Relaxed surfaces of LaWCoNiSi2 (P3m1)

Miller indices refer to the conventional cell with roughly a = 3.9 Å, c = 7.2 Å. A slab's termination, or an adsorbate's site, needn't be the most stable one. Unless it was free, the lattice is the bulk crystal's, which may come from another functional.

A (0001) slab (2 Co, 2 La, 2 Ni, 4 Si and 2 W atoms), relaxed in PBEsol with the first 4 atoms held:
12
Lattice="3.9192 0 0 -1.9596 3.3941 0 0 0 27.9947" pbc="T T F"
W 0 0 11.359
Ni 0 2.263 12.7
Si 1.96 1.131 12.959
La 0 0 15.036
La 0 0 7.957
Si 1.96 1.131 9.849
Co 0 2.263 10.275
Si 1.96 1.131 17.142
Co 0 2.263 17.418
W 0 0 18.599
Ni 0 2.263 19.849
Si 1.96 1.131 20.025

A (0001) slab (2 Co, 2 La, 2 Ni, 4 Si and 2 W atoms), relaxed in PBEsol with the first 4 atoms held:
12
Lattice="3.9192 0 0 -1.9596 3.3941 0 0 0 28.0052" pbc="T T F"
La 0 0 12.969
Si 1.96 1.131 15.036
Co 0 2.263 15.445
W 0 0 16.508
Si 1.96 1.131 7.86
Co 0 2.263 8.295
W 0 0 9.217
Ni 0 2.263 10.689
Si 1.96 1.131 10.837
Ni 0 2.263 17.869
Si 1.96 1.131 18.167
La 0 0 20.059

A (10-12) slab (5 Co, 5 La, 5 Ni, 10 Si and 5 W atoms), relaxed in PBEsol with the first 8 atoms held:
30
Lattice="3.9192 0 0 0 9.9071 0 0 0 26.8976" pbc="T T F"
Si 0 5.205 11.661
Ni 1.96 8.028 12.764
La 0 0.598 13.541
W 1.96 5.502 13.494
Co 0 3.952 13.589
Si 0 7.442 13.766
Si 1.96 2.879 14.133
Ni 0 5.703 15.236
Ni 1.96 2.726 8.192
Si 0 1.789 8.497
La 0 5.244 8.612
Co 0 8.741 8.724
W 1.96 0.17 8.89
Si 1.96 7.504 9.085
Ni 0 0.563 10.465
La 1.96 2.975 11.021
W 0 7.84 10.974
Co 1.96 6.3 11.084
Si 1.96 9.771 11.393
W 0 3.231 15.953
La 1.96 8.152 15.978
Co 1.96 1.626 16.092
Si 1.96 5.127 16.335
Si 0 0.544 16.509
Ni 1.96 3.344 17.839
W 1.96 0.72 18.28
Si 0 2.461 18.488
La 0 5.851 18.543
Co 0 9.295 18.483
Si 1.96 8.193 19.077

A (10-13) slab (6 Co, 6 La, 6 Ni, 12 Si and 6 W atoms), relaxed in PBEsol with the first 12 atoms held:
36
Lattice="3.9192 0 0 1.9596 12.48 0 0 0 26.7046" pbc="T T F"
Co 3.919 7.445 11.746
Ni 1.96 11.604 11.745
W 1.96 8.983 11.959
Si 1.96 6.285 12.067
Si 3.919 10.831 12.611
La 1.96 1.398 12.997
Co 1.96 4.676 13.709
Ni 3.919 8.835 13.707
W 3.919 6.213 13.922
Si 3.919 3.516 14.029
Si 1.96 8.062 14.573
La 1.96 11.109 14.96
Co 1.96 0.674 7.94
Ni 3.919 4.589 8.197
Si 1.96 11.872 8.171
Si 1.96 3.598 8.31
W 3.919 1.946 8.36
La 1.96 6.939 9.099
Co 1.96 10.254 9.766
W 3.919 11.766 9.938
Ni 1.96 1.998 9.997
Si 3.919 9.099 10.097
Si 3.919 1.097 10.729
La 3.919 4.226 11.011
Co 3.919 1.914 15.719
Ni 1.96 6.069 15.708
Si 1.96 0.754 15.91
W 1.96 3.478 15.854
Si 3.919 5.326 16.604
La 3.919 8.38 16.925
Co 3.919 11.715 17.631
W 3.919 0.581 17.697
Ni 3.919 3.269 17.78
Si 1.96 10.524 18.012
Si 1.96 2.208 18.189
La 1.96 5.271 18.76

A (01-12) slab (5 Co, 5 La, 5 Ni, 10 Si and 5 W atoms), relaxed in PBEsol with the first 9 atoms held:
30
Lattice="3.9192 0 0 0 9.9071 0 0 0 27.0002" pbc="T T F"
Si 1.96 5.375 11.396
Si 0 0.031 11.764
Co 1.96 7.223 12.764
Ni 0 1.393 13.589
La 0 4.645 13.637
W 1.96 9.548 13.684
Si 0 7.701 13.868
Si 1.96 2.357 14.236
Co 0 9.549 15.236
Co 1.96 2.915 7.852
Ni 0 6.558 8.748
La 0 9.851 8.731
Si 0 3.125 8.808
W 1.96 4.95 8.923
Si 1.96 7.648 9.131
Co 0 4.788 10.356
La 1.96 2.295 11.143
Ni 1.96 8.963 11.078
W 0 7.233 11.18
W 0 1.925 16.14
Ni 1.96 3.718 16.063
La 1.96 6.991 16.068
Si 1.96 0.088 16.387
Si 0 4.666 16.708
Co 1.96 1.931 17.746
W 1.96 4.48 18.447
Si 0 2.771 18.603
Ni 0 6.049 18.573
La 0 9.36 18.588
Si 1.96 6.976 19.14
